Relaxed structures from a DFT study of the reaction O-H* + InMe3 → O-InMe2* + CH4 (first ligand exchange) on hydroxylated wurtzite ZnO(0001), with 5.6 bridging OH per nm²

They can include metastable forms and reference structures, such as a clean host or a free molecule. Learned potentials proposed many of the starting structures, and made any amorphous part.

A slab (C3H21InO54Zn48), relaxed in r2SCAN+rVV10 with the first 54 atoms held:
127
Lattice="11.174 0 0 -5.587 9.677 0 0 0 27.5" pbc="T T F"
H 0.863 1.576 6
H 6.45 1.576 6
H 0.863 4.802 6
H 6.45 4.801 6
H 0.863 8.027 6
H 6.45 8.027 6
O 0.86 1.577 6.964
O 6.447 1.577 6.964
O 3.672 3.197 6.997
O 9.259 3.197 6.997
O 0.86 4.803 6.964
O 6.447 4.803 6.964
O -1.915 6.423 6.997
O 3.672 6.423 6.997
O 0.86 8.028 6.964
O 6.447 8.029 6.964
O -1.915 9.648 6.997
O 3.672 9.649 6.997
Zn 4.475 1.585 7.592
Zn 10.062 1.585 7.592
Zn 1.898 3.19 7.625
Zn 7.486 3.19 7.625
Zn -1.112 4.81 7.592
Zn 4.475 4.81 7.592
Zn -3.689 6.416 7.625
Zn 1.899 6.416 7.625
Zn -1.112 8.036 7.592
Zn 4.475 8.036 7.592
Zn -3.689 9.642 7.625
Zn 1.898 9.642 7.625
O 4.606 1.587 9.586
O 10.193 1.587 9.586
O 1.751 3.179 9.559
O 7.339 3.179 9.559
O -0.981 4.812 9.586
O 4.606 4.812 9.586
O 1.752 6.405 9.559
O 7.339 6.405 9.559
O -0.981 8.038 9.586
O 4.606 8.038 9.586
O -3.836 9.63 9.559
O 1.751 9.63 9.559
Zn 3.638 3.2 10.166
Zn 9.225 3.2 10.166
Zn -1.949 6.425 10.166
Zn 3.638 6.425 10.166
Zn -1.949 9.651 10.166
Zn 3.638 9.651 10.166
Zn 0.864 1.565 10.272
Zn 6.451 1.565 10.272
Zn 0.864 4.791 10.272
Zn 6.451 4.79 10.272
Zn 0.864 8.016 10.272
Zn 6.451 8.016 10.272
O 3.593 3.185 12.132
O 9.172 3.208 12.125
O -2.016 6.429 12.114
O 3.563 6.422 12.141
O -1.975 9.639 12.12
O 3.606 9.668 12.129
O 0.887 1.554 12.236
O 6.476 1.592 12.225
O 0.898 4.795 12.247
O 6.451 4.787 12.225
O 0.9 8.028 12.239
O 6.449 8.01 12.216
Zn 4.569 1.575 12.703
Zn 10.142 1.61 12.705
Zn -1.038 4.826 12.675
Zn 4.545 4.812 12.702
Zn -1.025 8.017 12.691
Zn 4.542 8.035 12.697
Zn 1.795 3.163 12.927
Zn 7.353 6.399 12.936
Zn -3.781 9.596 12.903
Zn 1.796 9.664 12.925
Zn 7.375 3.199 12.972
Zn 1.77 6.418 12.981
O 4.545 1.558 14.631
O 10.154 1.682 14.645
O 4.459 4.818 14.629
O -1.038 4.89 14.587
O -1.023 7.991 14.611
O 4.48 8.061 14.623
O 7.425 0.034 14.917
O 7.318 6.395 14.907
O -3.734 9.538 14.889
O 1.8 3.099 14.97
O 7.404 3.221 14.964
O 1.722 6.421 15.067
Zn 9.322 0.043 15.318
Zn 3.729 3.168 15.342
Zn -1.826 9.602 15.345
Zn 0.772 1.437 15.403
Zn -1.863 3.295 15.375
Zn 0.716 4.715 15.435
Zn -1.967 6.446 15.362
Zn 3.679 6.445 15.365
Zn 0.719 8.125 15.491
Zn 6.292 1.614 15.589
Zn 6.229 4.813 15.589
Zn 6.243 7.994 15.563
O 10.921 0.069 16.639
O 5.3 3.198 16.688
O 5.254 6.461 16.688
O -0.198 9.579 16.669
O -0.486 3.756 16.826
O -1.084 6.477 17.111
H -0.878 5.536 17.269
H -3.289 9.099 17.351
H 10.934 0.056 17.6
H -0.236 3.218 17.583
H 5.248 3.242 17.647
H 5.242 6.43 17.649
H -0.368 9.423 17.604
H 7.419 5.052 17.92
C -3.02 9.023 18.411
H 3.241 0.175 18.647
C 7.577 5.381 18.954
In -2.167 7.055 18.95
H -3.94 9.183 18.983
H 6.605 5.651 19.378
H 7.96 4.528 19.518
H 0.266 7.806 20.01
H -0.036 6.119 20.441
C -0.498 7.104 20.354
H -0.815 7.417 21.35

A slab (C3H21InO54Zn48), relaxed in r2SCAN+rVV10 with the first 54 atoms held:
127
Lattice="11.174 0 0 -5.587 9.677 0 0 0 27.5" pbc="T T F"
H 0.863 1.576 6
H 6.45 1.576 6
H 0.863 4.802 6
H 6.45 4.801 6
H 0.863 8.027 6
H 6.45 8.027 6
O 0.86 1.577 6.964
O 6.447 1.577 6.964
O 3.672 3.197 6.997
O 9.259 3.197 6.997
O 0.86 4.803 6.964
O 6.447 4.803 6.964
O -1.915 6.423 6.997
O 3.672 6.423 6.997
O 0.86 8.028 6.964
O 6.447 8.029 6.964
O -1.915 9.648 6.997
O 3.672 9.649 6.997
Zn 4.475 1.585 7.592
Zn 10.062 1.585 7.592
Zn 1.898 3.19 7.625
Zn 7.486 3.19 7.625
Zn -1.112 4.81 7.592
Zn 4.475 4.81 7.592
Zn -3.689 6.416 7.625
Zn 1.899 6.416 7.625
Zn -1.112 8.036 7.592
Zn 4.475 8.036 7.592
Zn -3.689 9.642 7.625
Zn 1.898 9.642 7.625
O 4.606 1.587 9.586
O 10.193 1.587 9.586
O 1.751 3.179 9.559
O 7.339 3.179 9.559
O -0.981 4.812 9.586
O 4.606 4.812 9.586
O 1.752 6.405 9.559
O 7.339 6.405 9.559
O -0.981 8.038 9.586
O 4.606 8.038 9.586
O -3.836 9.63 9.559
O 1.751 9.63 9.559
Zn 3.638 3.2 10.166
Zn 9.225 3.2 10.166
Zn -1.949 6.425 10.166
Zn 3.638 6.425 10.166
Zn -1.949 9.651 10.166
Zn 3.638 9.651 10.166
Zn 0.864 1.565 10.272
Zn 6.451 1.565 10.272
Zn 0.864 4.791 10.272
Zn 6.451 4.79 10.272
Zn 0.864 8.016 10.272
Zn 6.451 8.016 10.272
O 3.582 3.179 12.125
O 9.179 3.198 12.13
O -1.978 6.426 12.12
O 3.607 6.401 12.128
O -2.019 9.635 12.117
O 3.567 9.637 12.14
O 0.869 1.582 12.228
O 6.482 1.578 12.246
O 0.89 4.785 12.224
O 6.474 4.818 12.234
O 0.896 8.025 12.238
O 6.454 8.042 12.219
Zn 4.546 1.562 12.675
Zn 10.135 1.572 12.694
Zn -1.02 4.811 12.691
Zn 4.553 4.78 12.697
Zn -1.028 8.048 12.693
Zn 4.55 8.028 12.704
Zn 7.38 3.209 12.926
Zn 1.798 6.392 12.921
Zn 7.391 6.452 12.908
Zn 1.785 3.177 12.97
Zn -3.819 9.649 12.955
Zn 1.773 9.634 12.977
O 4.541 1.506 14.588
O 10.055 1.566 14.621
O 4.558 4.713 14.634
O -1.047 4.823 14.616
O 4.5 8.004 14.632
O -1.029 8.069 14.615
O 1.842 6.357 14.912
O -3.737 6.496 14.894
O -3.85 9.654 14.936
O 1.803 3.165 14.966
O 7.384 3.267 14.967
O 1.73 9.635 15.055
Zn 9.314 3.213 15.326
Zn 3.736 6.35 15.319
Zn -1.836 6.453 15.333
Zn 6.296 1.654 15.437
Zn 3.713 3.105 15.366
Zn 6.345 4.921 15.409
Zn -1.954 9.619 15.376
Zn 3.684 9.618 15.358
Zn 0.718 7.937 15.489
Zn 0.639 1.57 15.583
Zn 0.696 4.781 15.582
Zn 6.254 8.04 15.596
O 5.331 6.302 16.644
O -0.213 6.457 16.65
O -0.302 3.19 16.691
O 5.235 9.632 16.707
O 5.098 2.69 16.81
O -0.927 9.634 17.059
H 4.767 0.911 17.247
H -0.407 3.196 17.647
H 5.289 3.188 17.609
H 5.362 6.36 17.603
H -0.277 6.583 17.604
H -3.011 6.783 17.694
H -3.841 8.365 17.674
H 5.141 9.621 17.663
C -3.268 7.663 18.294
H 1.119 7.847 18.926
In -1.504 8.77 19.011
H -3.922 7.333 19.107
H 2.948 1.566 19.46
H 0.145 6.538 19.624
C 0.282 7.623 19.595
C 3.678 0.984 20.028
H 4.591 1.576 20.115
H 0.579 7.929 20.601
H 3.281 0.834 21.034

A slab (C3H21InO54Zn48), relaxed in r2SCAN+rVV10 with the first 54 atoms held:
127
Lattice="11.174 0 0 -5.587 9.677 0 0 0 27.5" pbc="T T F"
H 0.863 1.576 6
H 6.45 1.576 6
H 0.863 4.802 6
H 6.45 4.801 6
H 0.863 8.027 6
H 6.45 8.027 6
O 0.86 1.577 6.964
O 6.447 1.577 6.964
O 3.672 3.197 6.997
O 9.259 3.197 6.997
O 0.86 4.803 6.964
O 6.447 4.803 6.964
O -1.915 6.423 6.997
O 3.672 6.423 6.997
O 0.86 8.028 6.964
O 6.447 8.029 6.964
O -1.915 9.648 6.997
O 3.672 9.649 6.997
Zn 4.475 1.585 7.592
Zn 10.062 1.585 7.592
Zn 1.898 3.19 7.625
Zn 7.486 3.19 7.625
Zn -1.112 4.81 7.592
Zn 4.475 4.81 7.592
Zn -3.689 6.416 7.625
Zn 1.899 6.416 7.625
Zn -1.112 8.036 7.592
Zn 4.475 8.036 7.592
Zn -3.689 9.642 7.625
Zn 1.898 9.642 7.625
O 4.606 1.587 9.586
O 10.193 1.587 9.586
O 1.751 3.179 9.559
O 7.339 3.179 9.559
O -0.981 4.812 9.586
O 4.606 4.812 9.586
O 1.752 6.405 9.559
O 7.339 6.405 9.559
O -0.981 8.038 9.586
O 4.606 8.038 9.586
O -3.836 9.63 9.559
O 1.751 9.63 9.559
Zn 3.638 3.2 10.166
Zn 9.225 3.2 10.166
Zn -1.949 6.425 10.166
Zn 3.638 6.425 10.166
Zn -1.949 9.651 10.166
Zn 3.638 9.651 10.166
Zn 0.864 1.565 10.272
Zn 6.451 1.565 10.272
Zn 0.864 4.791 10.272
Zn 6.451 4.79 10.272
Zn 0.864 8.016 10.272
Zn 6.451 8.016 10.272
O 3.595 3.184 12.13
O 9.177 3.212 12.129
O -2.012 6.431 12.117
O 3.564 6.423 12.14
O -1.959 9.614 12.133
O 3.613 9.671 12.125
O 0.895 1.555 12.234
O 6.477 1.598 12.221
O 0.897 4.795 12.246
O 6.444 4.778 12.215
O 6.439 8.028 12.207
O 0.885 8.028 12.254
Zn 4.568 1.571 12.691
Zn 10.15 1.612 12.701
Zn -1.037 4.83 12.688
Zn 4.545 4.813 12.71
Zn 4.54 8.034 12.704
Zn -1.03 7.997 12.761
Zn 1.798 3.166 12.926
Zn 7.338 6.403 12.896
Zn -3.773 9.597 12.901
Zn 1.803 9.671 12.9
Zn 7.376 3.204 12.972
Zn 1.774 6.414 12.98
O 4.547 1.552 14.617
O 10.173 1.684 14.641
O 4.464 4.822 14.635
O -1.028 4.901 14.603
O 4.468 8.063 14.63
O -1.027 7.923 14.711
O 7.251 6.414 14.836
O 7.45 0.059 14.888
O -3.717 9.541 14.886
O 1.811 3.102 14.966
O 7.41 3.229 14.963
O 1.726 6.421 15.06
Zn 9.342 0.052 15.317
Zn 3.741 3.168 15.332
Zn 0.792 1.441 15.402
Zn -1.854 3.292 15.364
Zn 0.725 4.711 15.446
Zn -2.045 6.399 15.395
Zn 3.685 6.441 15.381
Zn 0.779 8.173 15.449
Zn -1.816 9.6 15.354
Zn 6.243 7.998 15.548
Zn 6.297 1.634 15.581
Zn 6.247 4.836 15.6
O 10.951 0.071 16.641
O -0.166 9.641 16.634
O 5.301 3.21 16.688
O 5.264 6.461 16.704
O -0.456 3.731 16.822
H -1.577 5.105 17.328
O -2.154 5.891 17.264
H -3.117 8.857 17.392
H 0.781 6.866 17.495
H 10.963 0.046 17.602
H -0.182 3.193 17.569
H 5.206 3.204 17.645
H -0.288 9.47 17.573
H 5.204 6.474 17.664
C -2.785 8.932 18.436
C 0.621 7.195 18.533
H 3.297 0.222 18.561
H 1.128 8.155 18.668
In -1.56 7.162 18.944
H -3.685 8.938 19.058
H 1.124 6.465 19.172
H -1.845 4.935 20.531
H -3.274 5.955 20.745
C -2.187 5.965 20.654
H -1.771 6.348 21.587

A slab (C3H21InO54Zn48), relaxed in r2SCAN+rVV10 with the first 54 atoms held:
127
Lattice="11.174 0 0 -5.587 9.677 0 0 0 27.5" pbc="T T F"
H 0.863 1.576 6
H 6.45 1.576 6
H 0.863 4.802 6
H 6.45 4.802 6
H 0.863 8.027 6
H 6.45 8.027 6
O 0.86 1.577 6.964
O 6.447 1.577 6.964
O 3.672 3.197 6.997
O 9.259 3.197 6.997
O 0.86 4.803 6.964
O 6.447 4.803 6.964
O -1.915 6.423 6.997
O 3.672 6.423 6.997
O 0.86 8.028 6.964
O 6.447 8.029 6.964
O -1.915 9.648 6.997
O 3.672 9.648 6.997
Zn 4.475 1.585 7.592
Zn 10.062 1.585 7.592
Zn 1.898 3.19 7.626
Zn 7.486 3.19 7.626
Zn -1.112 4.81 7.592
Zn 4.475 4.81 7.592
Zn -3.688 6.416 7.626
Zn 1.898 6.416 7.626
Zn -1.112 8.036 7.592
Zn 4.475 8.036 7.592
Zn -3.688 9.642 7.626
Zn 1.898 9.642 7.626
O 4.606 1.587 9.586
O 10.193 1.587 9.586
O 1.752 3.179 9.559
O 7.339 3.179 9.559
O -0.981 4.812 9.586
O 4.606 4.812 9.586
O 1.752 6.405 9.559
O 7.339 6.405 9.559
O -0.981 8.038 9.586
O 4.606 8.038 9.586
O -3.836 9.63 9.559
O 1.752 9.63 9.559
Zn 3.638 3.2 10.166
Zn 9.225 3.2 10.166
Zn -1.949 6.425 10.166
Zn 3.638 6.425 10.166
Zn -1.949 9.651 10.166
Zn 3.638 9.651 10.166
Zn 0.864 1.565 10.272
Zn 6.451 1.565 10.272
Zn 0.864 4.791 10.272
Zn 6.451 4.79 10.272
Zn 0.864 8.016 10.272
Zn 6.451 8.016 10.272
O 3.593 3.184 12.132
O 9.173 3.208 12.126
O -2.016 6.429 12.113
O 3.563 6.422 12.14
O -1.973 9.638 12.12
O 3.608 9.669 12.128
O 0.888 1.554 12.236
O 6.475 1.593 12.224
O 0.898 4.795 12.247
O 6.451 4.787 12.225
O 0.899 8.028 12.24
O 6.448 8.011 12.216
Zn 4.569 1.575 12.704
Zn 10.143 1.61 12.704
Zn -1.038 4.826 12.676
Zn 4.545 4.811 12.701
Zn -1.025 8.017 12.695
Zn 4.542 8.035 12.696
Zn 1.796 3.164 12.929
Zn 7.353 6.399 12.933
Zn -3.78 9.595 12.902
Zn 1.797 9.665 12.921
Zn 7.376 3.199 12.971
Zn 1.77 6.417 12.981
O 4.546 1.558 14.633
O 10.157 1.682 14.645
O 4.457 4.818 14.627
O -1.038 4.892 14.588
O -1.022 7.989 14.615
O 4.479 8.059 14.622
O 7.429 0.036 14.911
O 7.315 6.395 14.903
O -3.732 9.536 14.887
O 1.8 3.099 14.972
O 7.406 3.22 14.963
O 1.721 6.42 15.069
Zn 9.324 0.043 15.317
Zn 3.73 3.168 15.343
Zn -1.823 9.602 15.349
Zn 0.775 1.434 15.402
Zn -1.86 3.295 15.373
Zn 0.714 4.714 15.44
Zn -1.971 6.445 15.365
Zn 3.679 6.444 15.366
Zn 0.725 8.129 15.484
Zn 6.294 1.615 15.59
Zn 6.23 4.814 15.583
Zn 6.242 7.993 15.561
O 10.921 0.066 16.639
O 5.306 3.204 16.688
O 5.255 6.459 16.687
O -0.187 9.579 16.668
O -0.489 3.757 16.829
O -1.129 6.47 17.129
H -0.916 5.531 17.292
H -3.291 9.141 17.337
H 10.931 0.048 17.6
H -0.23 3.203 17.571
H 5.254 3.257 17.647
H 5.246 6.426 17.648
H -0.359 9.423 17.602
H 7.322 5.144 18.028
C -3.003 9.086 18.393
H 3.273 0.234 18.598
C 7.518 5.491 19.049
In -2.175 7.114 18.965
H -3.91 9.271 18.977
H 6.569 5.809 19.492
H 7.884 4.639 19.626
H 0.32 7.806 19.906
C -0.477 7.192 20.332
H -0.074 6.193 20.51
H -0.753 7.622 21.296

A slab (C2H17InO54Zn48), relaxed in r2SCAN+rVV10 with the first 54 atoms held:
122
Lattice="11.174 0 0 -5.587 9.677 0 0 0 27.5" pbc="T T F"
H 0.863 1.576 6
H 6.45 1.576 6
H 0.863 4.802 6
H 6.45 4.801 6
H 0.863 8.027 6
H 6.45 8.027 6
O 0.86 1.577 6.964
O 6.447 1.577 6.964
O 3.672 3.197 6.997
O 9.259 3.197 6.997
O 0.86 4.803 6.964
O 6.447 4.803 6.964
O -1.915 6.423 6.997
O 3.672 6.423 6.997
O 0.86 8.028 6.964
O 6.447 8.029 6.964
O -1.915 9.648 6.997
O 3.672 9.649 6.997
Zn 4.475 1.585 7.592
Zn 10.062 1.585 7.592
Zn 1.898 3.19 7.625
Zn 7.486 3.19 7.625
Zn -1.112 4.81 7.592
Zn 4.475 4.81 7.592
Zn -3.689 6.416 7.625
Zn 1.899 6.416 7.625
Zn -1.112 8.036 7.592
Zn 4.475 8.036 7.592
Zn -3.689 9.642 7.625
Zn 1.898 9.642 7.625
O 4.606 1.587 9.586
O 10.193 1.587 9.586
O 1.751 3.179 9.559
O 7.339 3.179 9.559
O -0.981 4.812 9.586
O 4.606 4.812 9.586
O 1.752 6.405 9.559
O 7.339 6.405 9.559
O -0.981 8.038 9.586
O 4.606 8.038 9.586
O -3.836 9.63 9.559
O 1.751 9.63 9.559
Zn 3.638 3.2 10.166
Zn 9.225 3.2 10.166
Zn -1.949 6.425 10.166
Zn 3.638 6.425 10.166
Zn -1.949 9.651 10.166
Zn 3.638 9.651 10.166
Zn 0.864 1.565 10.272
Zn 6.451 1.565 10.272
Zn 0.864 4.791 10.272
Zn 6.451 4.79 10.272
Zn 0.864 8.016 10.272
Zn 6.451 8.016 10.272
O 3.579 3.181 12.134
O 9.172 3.196 12.13
O -1.971 6.425 12.114
O 3.623 6.387 12.13
O -2.025 9.642 12.106
O 3.563 9.638 12.146
O 0.859 1.603 12.226
O 0.89 4.78 12.22
O 6.478 4.824 12.244
O 0.909 8.018 12.236
O 6.449 8.039 12.217
O 6.477 1.577 12.251
Zn 4.54 1.561 12.681
Zn 10.13 1.576 12.703
Zn -1.018 4.807 12.69
Zn 4.56 4.768 12.721
Zn 4.543 8.026 12.701
Zn -1.024 8.054 12.667
Zn 7.377 3.206 12.931
Zn 1.809 6.376 12.909
Zn 7.406 6.462 12.907
Zn -3.83 9.661 12.921
Zn 1.783 3.187 13.001
Zn 1.766 9.633 12.984
O 4.527 1.482 14.595
O 10.038 1.567 14.633
O -1.055 4.817 14.609
O 4.491 7.997 14.633
O -1.018 8.116 14.574
O 4.592 4.68 14.67
O 1.696 0 14.887
O 1.885 6.317 14.892
O -3.701 6.534 14.9
O 1.803 3.18 14.997
O 7.372 3.265 14.982
O 1.715 9.624 15.075
Zn 9.307 3.223 15.335
Zn 3.768 6.329 15.324
Zn -1.777 6.478 15.343
Zn -1.998 9.61 15.346
Zn 3.716 3.076 15.395
Zn 6.395 4.958 15.379
Zn 0.743 7.872 15.43
Zn 3.679 9.614 15.36
Zn 6.279 1.648 15.451
Zn 0.634 1.593 15.575
Zn 0.656 4.842 15.647
Zn 6.257 8.078 15.554
O -0.22 6.559 16.648
O -0.323 3.219 16.705
O 5.382 6.328 16.654
O 5.257 9.626 16.704
O 5.064 2.518 16.873
O -1.466 9.463 17.227
H 4.474 0.652 17.485
H 5.379 3.124 17.549
H 5.362 6.331 17.615
H -0.445 3.243 17.658
H 5.167 9.612 17.661
H -3.255 6.528 17.874
In -0.845 7.691 18.33
H 1.711 8.55 18.481
C -2.776 6.83 18.812
H -3.415 7.568 19.3
C 0.975 8.382 19.273
H -2.692 5.953 19.455
H 0.812 9.324 19.797
H 1.384 7.656 19.975

A slab (C2H17InO54Zn48), relaxed in r2SCAN+rVV10 with the first 54 atoms held:
122
Lattice="11.174 0 0 -5.587 9.677 0 0 0 27.5" pbc="T T F"
H 0.863 1.576 6
H 6.45 1.576 6
H 0.863 4.802 6
H 6.45 4.801 6
H 0.863 8.027 6
H 6.45 8.027 6
O 0.86 1.577 6.964
O 6.447 1.577 6.964
O 3.672 3.197 6.997
O 9.259 3.197 6.997
O 0.86 4.803 6.964
O 6.447 4.803 6.964
O -1.915 6.423 6.997
O 3.672 6.423 6.997
O 0.86 8.028 6.964
O 6.447 8.029 6.964
O -1.915 9.648 6.997
O 3.672 9.649 6.997
Zn 4.475 1.585 7.592
Zn 10.062 1.585 7.592
Zn 1.898 3.19 7.625
Zn 7.486 3.19 7.625
Zn -1.112 4.81 7.592
Zn 4.475 4.81 7.592
Zn -3.689 6.416 7.625
Zn 1.899 6.416 7.625
Zn -1.112 8.036 7.592
Zn 4.475 8.036 7.592
Zn -3.689 9.642 7.625
Zn 1.898 9.642 7.625
O 4.606 1.587 9.586
O 10.193 1.587 9.586
O 1.751 3.179 9.559
O 7.339 3.179 9.559
O -0.981 4.812 9.586
O 4.606 4.812 9.586
O 1.752 6.405 9.559
O 7.339 6.405 9.559
O -0.981 8.038 9.586
O 4.606 8.038 9.586
O -3.836 9.63 9.559
O 1.751 9.63 9.559
Zn 3.638 3.2 10.166
Zn 9.225 3.2 10.166
Zn -1.949 6.425 10.166
Zn 3.638 6.425 10.166
Zn -1.949 9.651 10.166
Zn 3.638 9.651 10.166
Zn 0.864 1.565 10.272
Zn 6.451 1.565 10.272
Zn 0.864 4.791 10.272
Zn 6.451 4.79 10.272
Zn 0.864 8.016 10.272
Zn 6.451 8.016 10.272
O 3.58 3.181 12.134
O 9.171 3.196 12.13
O -1.971 6.425 12.114
O 3.623 6.387 12.13
O -2.027 9.642 12.106
O 3.562 9.638 12.145
O 0.86 1.603 12.227
O 0.889 4.779 12.219
O 6.479 4.824 12.244
O 0.908 8.018 12.236
O 6.449 8.039 12.216
O 6.476 1.577 12.251
Zn 4.539 1.559 12.682
Zn 10.13 1.575 12.704
Zn -1.017 4.806 12.691
Zn 4.56 4.767 12.721
Zn 4.544 8.028 12.699
Zn -1.024 8.054 12.666
Zn 7.377 3.206 12.931
Zn 1.807 6.377 12.906
Zn 7.407 6.463 12.907
Zn -3.831 9.661 12.924
Zn 1.784 3.187 12.999
Zn 1.766 9.633 12.984
O 4.525 1.48 14.596
O 10.038 1.566 14.634
O -1.055 4.817 14.61
O 4.487 7.998 14.63
O -1.019 8.118 14.574
O 4.593 4.678 14.671
O 1.692 0 14.89
O 1.88 6.318 14.889
O -3.7 6.536 14.898
O 1.805 3.182 14.995
O 7.37 3.266 14.983
O 1.714 9.626 15.074
Zn 9.306 3.222 15.332
Zn 3.763 6.329 15.315
Zn -1.776 6.479 15.342
Zn -2.001 9.608 15.349
Zn 3.717 3.074 15.397
Zn 6.396 4.962 15.377
Zn 0.742 7.875 15.432
Zn 3.676 9.614 15.364
Zn 6.276 1.651 15.451
Zn 0.635 1.596 15.574
Zn 0.658 4.84 15.644
Zn 6.252 8.077 15.557
O 5.38 6.332 16.65
O -0.318 3.217 16.703
O -0.219 6.564 16.651
O 5.249 9.622 16.707
O 5.061 2.513 16.876
O -1.477 9.455 17.232
H 4.465 0.641 17.497
H 5.38 3.127 17.544
H 5.367 6.336 17.612
H -0.44 3.236 17.656
H 5.157 9.599 17.663
H -3.341 6.638 17.766
In -0.89 7.67 18.333
C -2.841 6.804 18.726
H 1.187 9.284 19.018
H -2.767 5.846 19.244
H 1.69 7.593 19.198
H -3.458 7.48 19.319
C 0.885 8.304 19.394
H 0.738 8.376 20.471

A slab (C2H17InO54Zn48), relaxed in r2SCAN+rVV10 with the first 54 atoms held:
122
Lattice="11.174 0 0 -5.587 9.677 0 0 0 27.5" pbc="T T F"
H 0.863 1.576 6
H 6.45 1.576 6
H 0.863 4.802 6
H 6.45 4.801 6
H 0.863 8.027 6
H 6.45 8.027 6
O 0.86 1.577 6.964
O 6.447 1.577 6.964
O 3.672 3.197 6.997
O 9.259 3.197 6.997
O 0.86 4.803 6.964
O 6.447 4.803 6.964
O -1.915 6.423 6.997
O 3.672 6.423 6.997
O 0.86 8.028 6.964
O 6.447 8.029 6.964
O -1.915 9.648 6.997
O 3.672 9.649 6.997
Zn 4.475 1.585 7.592
Zn 10.062 1.585 7.592
Zn 1.898 3.19 7.625
Zn 7.486 3.19 7.625
Zn -1.112 4.81 7.592
Zn 4.475 4.81 7.592
Zn -3.689 6.416 7.625
Zn 1.899 6.416 7.625
Zn -1.112 8.036 7.592
Zn 4.475 8.036 7.592
Zn -3.689 9.642 7.625
Zn 1.898 9.642 7.625
O 4.606 1.587 9.586
O 10.193 1.587 9.586
O 1.751 3.179 9.559
O 7.339 3.179 9.559
O -0.981 4.812 9.586
O 4.606 4.812 9.586
O 1.752 6.405 9.559
O 7.339 6.405 9.559
O -0.981 8.038 9.586
O 4.606 8.038 9.586
O -3.836 9.63 9.559
O 1.751 9.63 9.559
Zn 3.638 3.2 10.166
Zn 9.225 3.2 10.166
Zn -1.949 6.425 10.166
Zn 3.638 6.425 10.166
Zn -1.949 9.651 10.166
Zn 3.638 9.651 10.166
Zn 0.864 1.565 10.272
Zn 6.451 1.565 10.272
Zn 0.864 4.791 10.272
Zn 6.451 4.79 10.272
Zn 0.864 8.016 10.272
Zn 6.451 8.016 10.272
O 3.598 3.189 12.122
O 9.17 3.209 12.138
O -2.02 6.409 12.116
O 3.562 6.422 12.143
O -1.99 9.635 12.121
O 3.615 9.661 12.122
O 0.892 1.551 12.227
O 6.478 1.596 12.217
O 6.452 4.782 12.227
O 0.896 8.034 12.239
O 6.459 8.027 12.223
O 0.883 4.801 12.255
Zn 4.568 1.57 12.682
Zn 10.152 1.604 12.693
Zn -1.046 4.821 12.711
Zn 4.547 4.811 12.699
Zn -1.037 8.013 12.673
Zn 4.552 8.032 12.694
Zn 1.798 3.159 12.906
Zn 7.344 6.403 12.928
Zn 1.806 9.675 12.904
Zn 7.367 3.191 12.992
Zn 1.767 6.423 12.976
Zn -3.785 9.615 12.957
O 4.546 1.553 14.599
O 10.163 1.657 14.625
O 4.466 4.817 14.628
O -1.042 7.942 14.587
O 4.495 8.043 14.622
O -1.047 4.873 14.65
O 7.459 0.052 14.887
O 1.824 3.117 14.92
O 7.289 6.395 14.901
O 7.388 3.201 14.993
O -3.738 9.586 14.951
O 1.714 6.432 15.076
Zn 9.344 0.027 15.309
Zn 3.737 3.153 15.311
Zn -1.807 9.593 15.344
Zn -1.874 3.244 15.357
Zn 0.741 4.7 15.406
Zn -1.995 6.435 15.36
Zn 3.682 6.438 15.36
Zn 0.727 8.187 15.422
Zn 0.737 1.522 15.525
Zn 6.245 1.536 15.64
Zn 6.227 4.797 15.576
Zn 6.254 8.009 15.561
O -0.23 9.507 16.647
O 10.913 0.027 16.672
O 5.272 3.159 16.7
O -0.286 3.398 16.721
O 5.25 6.43 16.709
O -1.477 6.621 17.258
H 10.839 0.041 17.63
H 5.13 3.133 17.65
H -1.083 5.805 17.582
H -0.308 3.337 17.68
H 5.15 6.449 17.665
H -3.358 9.427 17.859
In -0.875 8.437 18.342
H 1.627 7.427 18.566
C -2.809 9.302 18.798
H 2.877 0.604 19.27
C 0.91 7.72 19.338
H -3.391 8.652 19.452
H 0.702 6.852 19.966
H 1.369 8.491 19.957
